Relaxed crystal structures

CaAu3BiF2 (P4/nmm), relaxed in r2SCAN:
{"group": "P4/nmm", "origin": 2, "cell": {"a": 3.778, "c": 18.966}, "sites": [["Ca", "2c", 0.25, 0.25, 0.4308], ["Au", "2a", 0.75, 0.25, 0], ["Au", "2c", 0.25, 0.25, 0.7376], ["Au", "2c", 0.25, 0.25, 0.8877], ["Bi", "2c", 0.25, 0.25, 0.2006], ["F", "2b", 0.75, 0.25, 0.5], ["F", "2c", 0.25, 0.25, 0.6047]]}

CaAu3BiF2 (P-4m2), relaxed in r2SCAN:
{"group": "P-4m2", "cell": {"a": 3.959, "c": 17.869}, "sites": [["F", "1a", 0, 0, 0], ["F", "1b", 0.5, 0.5, 0], ["Ca", "2g", 0, 0.5, 0.0751], ["F", "2e", 0, 0, 0.1392], ["Bi", "2f", 0.5, 0.5, 0.2598], ["Au", "2g", 0, 0.5, 0.3748], ["Au", "2g", 0, 0.5, 0.6266], ["Au", "1c", 0.5, 0.5, 0.5], ["Au", "1d", 0, 0, 0.5]]}

CaAu3BiF2 (P4mm), relaxed in r2SCAN:
{"group": "P4mm", "cell": {"a": 3.942, "c": 16.788}, "sites": [["Ca", "1a", 0, 0, 0], ["F", "2c", 0.5, 0, 0.0657], ["Ca", "1b", 0.5, 0.5, 0.157], ["F", "2c", 0.5, 0, 0.2258], ["Bi", "1a", 0, 0, 0.3366], ["Bi", "1b", 0.5, 0.5, 0.4373], ["Au", "2c", 0.5, 0, 0.5805], ["Au", "1a", 0, 0, 0.7135], ["Au", "1b", 0.5, 0.5, 0.7134], ["Au", "2c", 0.5, 0, 0.8501]]}

CaAu3BiF2 (P21/m), relaxed in r2SCAN:
{"group": "P2_1/m", "cell": {"a": 6.597, "b": 3.898, "c": 51.996, "beta": 92.29}, "sites": [["Ca", "2e", 0.25, 0.25, 0], ["Ca", "2e", 0.5998, 0.25, 0.0604], ["Ca", "2e", 0.0998, 0.75, 0.0604], ["Ca", "2e", 0.9498, 0.25, 0.1205], ["Ca", "2e", 0.4497, 0.75, 0.1205], ["F", "2e", 0.5888, 0.25, 0.0151], ["F", "2e", 0.0886, 0.75, 0.0151], ["F", "2e", 0.2612, 0.25, 0.0453], ["F", "2e", 0.761, 0.75, 0.0453], ["F", "2e", 0.9388, 0.25, 0.0755], ["F", "2e", 0.4383, 0.75, 0.0756], ["F", "2e", 0.611, 0.25, 0.1053], ["F", "2e", 0.1105, 0.75, 0.1054], ["F", "2e", 0.2887, 0.25, 0.1359], ["F", "2e", 0.7862, 0.75, 0.1358], ["Bi", "2e", -0.0224, 0.25, 0.1936], ["Bi", "2e", 0.1879, 0.75, 0.2303], ["Bi", "2e", 0.6038, 0.25, 0.2266], ["Bi", "2e", 0.7999, 0.75, 0.2691], ["Bi", "2e", 0.2375, 0.25, 0.2926], ["Au", "2e", 0.539, 0.75, 0.3113], ["Au", "2e", 0.8489, 0.25, 0.3201], ["Au", "2e", 0.1511, 0.75, 0.3351], ["Au", "2e", 0.4713, 0.25, 0.3508], ["Au", "2e", 0.7783, 0.75, 0.3623], ["Au", "2e", 0.0836, 0.25, 0.375], ["Au", "2e", 0.3895, 0.75, 0.3893], ["Au", "2e", 0.6975, 0.25, 0.4021], ["Au", "2e", 0.0045, 0.75, 0.4143], ["Au", "2e", 0.3114, 0.25, 0.4284], ["Au", "2e", 0.6189, 0.75, 0.4413], ["Au", "2e", 0.9267, 0.25, 0.4539], ["Au", "2e", 0.2325, 0.75, 0.4674], ["Au", "2e", 0.5408, 0.25, 0.4806], ["Au", "2e", 0.8474, 0.75, 0.4932]]}

CaAu3BiF2 (P4mm), relaxed in r2SCAN:
{"group": "P4mm", "cell": {"a": 3.96, "c": 80.635}, "sites": [["Ca", "1a", 0, 0, 0], ["Ca", "1b", 0.5, 0.5, 0.0323], ["Ca", "1a", 0, 0, 0.0656], ["Ca", "1b", 0.5, 0.5, 0.0988], ["Ca", "1a", 0, 0, 0.132], ["Ca", "1b", 0.5, 0.5, 0.1652], ["Ca", "1a", 0, 0, 0.1985], ["Ca", "1b", 0.5, 0.5, 0.2317], ["Ca", "1a", 0, 0, 0.2649], ["Ca", "1b", 0.5, 0.5, 0.2981], ["F", "2c", 0.5, 0, 0.0152], ["F", "2c", 0.5, 0, 0.0484], ["F", "2c", 0.5, 0, 0.0816], ["F", "2c", 0.5, 0, 0.1148], ["F", "2c", 0.5, 0, 0.148], ["F", "2c", 0.5, 0, 0.1813], ["F", "2c", 0.5, 0, 0.2145], ["F", "2c", 0.5, 0, 0.2477], ["F", "2c", 0.5, 0, 0.2809], ["F", "2c", 0.5, 0, 0.314], ["Bi", "1a", 0, 0, 0.3353], ["Bi", "1b", 0.5, 0.5, 0.3565], ["Bi", "1a", 0, 0, 0.3825], ["Bi", "1b", 0.5, 0.5, 0.4079], ["Bi", "1a", 0, 0, 0.43], ["Bi", "1b", 0.5, 0.5, 0.4587], ["Bi", "1a", 0, 0, 0.4794], ["Bi", "1b", 0.5, 0.5, 0.5096], ["Bi", "1a", 0, 0, 0.5302], ["Bi", "1b", 0.5, 0.5, 0.5585], ["Au", "2c", 0.5, 0, 0.5855], ["Au", "1a", 0, 0, 0.6139], ["Au", "1b", 0.5, 0.5, 0.6129], ["Au", "2c", 0.5, 0, 0.6408], ["Au", "1a", 0, 0, 0.6682], ["Au", "1b", 0.5, 0.5, 0.6682], ["Au", "2c", 0.5, 0, 0.6956], ["Au", "1a", 0, 0, 0.7229], ["Au", "1b", 0.5, 0.5, 0.723], ["Au", "2c", 0.5, 0, 0.7503], ["Au", "1a", 0, 0, 0.7778], ["Au", "1b", 0.5, 0.5, 0.7777], ["Au", "2c", 0.5, 0, 0.8051], ["Au", "1a", 0, 0, 0.8326], ["Au", "1b", 0.5, 0.5, 0.8325], ["Au", "2c", 0.5, 0, 0.8599], ["Au", "1a", 0, 0, 0.8873], ["Au", "1b", 0.5, 0.5, 0.8873], ["Au", "2c", 0.5, 0, 0.9147], ["Au", "1a", 0, 0, 0.942], ["Au", "1b", 0.5, 0.5, 0.942], ["Au", "2c", 0.5, 0, 0.9703]]}

CaAu3BiF2 (P4mm), relaxed in r2SCAN:
{"group": "P4mm", "cell": {"a": 4.034, "c": 8.932}, "sites": [["Ca", "1a", 0, 0, 0], ["F", "2c", 0.5, 0, 0.1015], ["Bi", "1b", 0.5, 0.5, 0.3328], ["Au", "2c", 0.5, 0, 0.5617], ["Au", "1b", 0.5, 0.5, 0.7823]]}

CaAu3BiF2 (Pm), relaxed in r2SCAN:
{"group": "Pm", "cell": {"a": 6.585, "b": 3.889, "c": 51.861, "beta": 89.79}, "sites": [["Ca", "1a", 0.25, 0, 0], ["Ca", "1b", 0.7498, 0.5, 0], ["Ca", "1a", 0.5789, 0, 0.0606], ["Ca", "1b", 0.0791, 0.5, 0.0606], ["Ca", "1a", 0.9085, 0, 0.1209], ["Ca", "1b", 0.408, 0.5, 0.1211], ["Ca", "1b", 0.421, 0.5, 0.9394], ["Ca", "1a", 0.9208, 0, 0.9395], ["Ca", "1b", 0.0909, 0.5, 0.8791], ["Ca", "1a", 0.5928, 0, 0.879], ["F", "1a", 0.5834, 0, 0.0151], ["F", "1b", 0.0836, 0.5, 0.015], ["F", "1a", 0.2454, 0, 0.0453], ["F", "1b", 0.7455, 0.5, 0.0453], ["F", "1a", 0.9123, 0, 0.0757], ["F", "1b", 0.4129, 0.5, 0.0758], ["F", "1a", 0.5744, 0, 0.1057], ["F", "1b", 0.0746, 0.5, 0.1055], ["F", "1a", 0.2389, 0, 0.1361], ["F", "1b", 0.743, 0.5, 0.1363], ["F", "1b", 0.4165, 0.5, 0.9847], ["F", "1a", 0.9164, 0, 0.9848], ["F", "1b", 0.7545, 0.5, 0.9545], ["F", "1a", 0.2545, 0, 0.9545], ["F", "1b", 0.0874, 0.5, 0.9241], ["F", "1a", 0.5874, 0, 0.924], ["F", "1b", 0.4258, 0.5, 0.8941], ["F", "1a", 0.9253, 0, 0.8943], ["F", "1b", 0.76, 0.5, 0.8635], ["F", "1a", 0.2581, 0, 0.8637], ["Bi", "1a", 0.7714, 0, 0.2122], ["Bi", "1b", 0.4466, 0.5, 0.1934], ["Bi", "1b", 0.1938, 0.5, 0.2428], ["Bi", "1a", 0.5375, 0, 0.2638], ["Bi", "1a", 0.0745, 0, 0.303], ["Bi", "1b", 0.7154, 0.5, 0.3099], ["Bi", "1b", 0.2126, 0.5, 0.3507], ["Bi", "1a", 0.6139, 0, 0.3685], ["Au", "1b", -0.0891, 0.5, 0.389], ["Au", "1a", 0.2236, 0, 0.3986], ["Au", "1b", 0.5244, 0.5, 0.4134], ["Au", "1a", 0.8308, 0, 0.429], ["Au", "1b", 0.1349, 0.5, 0.4402], ["Au", "1a", 0.4339, 0, 0.4533], ["Au", "1b", 0.7368, 0.5, 0.4676], ["Au", "1a", 0.042, 0, 0.4803], ["Au", "1b", 0.3446, 0.5, 0.4929], ["Au", "1a", 0.6475, 0, 0.5068], ["Au", "1b", -0.0486, 0.5, 0.5197], ["Au", "1a", 0.2549, 0, 0.5326], ["Au", "1b", 0.5575, 0.5, 0.5461], ["Au", "1a", 0.8606, 0, 0.5593], ["Au", "1b", 0.1635, 0.5, 0.572], ["Au", "1a", 0.4655, 0, 0.5856], ["Au", "1b", 0.7691, 0.5, 0.5986], ["Au", "1a", 0.0728, 0, 0.6116], ["Au", "1b", 0.376, 0.5, 0.6251], ["Au", "1a", 0.6778, 0, 0.6382], ["Au", "1b", -0.0173, 0.5, 0.6508], ["Au", "1a", 0.2861, 0, 0.6647], ["Au", "1b", 0.588, 0.5, 0.678], ["Au", "1a", -0.1053, 0, 0.6898], ["Au", "1b", 0.1986, 0.5, 0.7045], ["Au", "1a", 0.4944, 0, 0.7183], ["Au", "1b", 0.8024, 0.5, 0.7283], ["Au", "1a", 0.101, 0, 0.7444], ["Au", "1b", 0.3926, 0.5, 0.7601], ["Au", "1a", 0.7107, 0, 0.7678], ["Bi", "1b", 0.0033, 0.5, 0.7896], ["Bi", "1a", 0.3942, 0, 0.8041]]}

CaAu3BiF2 (P21/c), relaxed in r2SCAN:
{"group": "P2_1/c", "cell": {"a": 43.915, "b": 3.751, "c": 6.474, "beta": 94.04}, "sites": [["Ca", "4e", 0.0369, 0, 0.1841], ["Ca", "4e", 0.1103, 0.5002, 0.0522], ["Au", "4e", 0.2519, 0.2492, 0.8808], ["Au", "4e", 0.285, 0.75, 0.1468], ["Au", "4e", 0.318, 0.2497, 0.4126], ["Au", "4e", 0.3517, 0.75, 0.1787], ["Au", "4e", 0.3847, 0.2501, 0.4445], ["Au", "4e", 0.4176, 0.7499, 0.2102], ["Bi", "4e", 0.205, 0.7488, 0.859], ["Bi", "4e", 0.4658, 0.2499, 0.2334], ["F", "4e", 0.0179, 0.5, 0.3416], ["F", "4e", 0.0559, 0.0001, 0.5267], ["F", "4e", 0.0913, -0.0002, 0.2096], ["F", "4e", 0.1296, 0.0013, 0.8948]]}
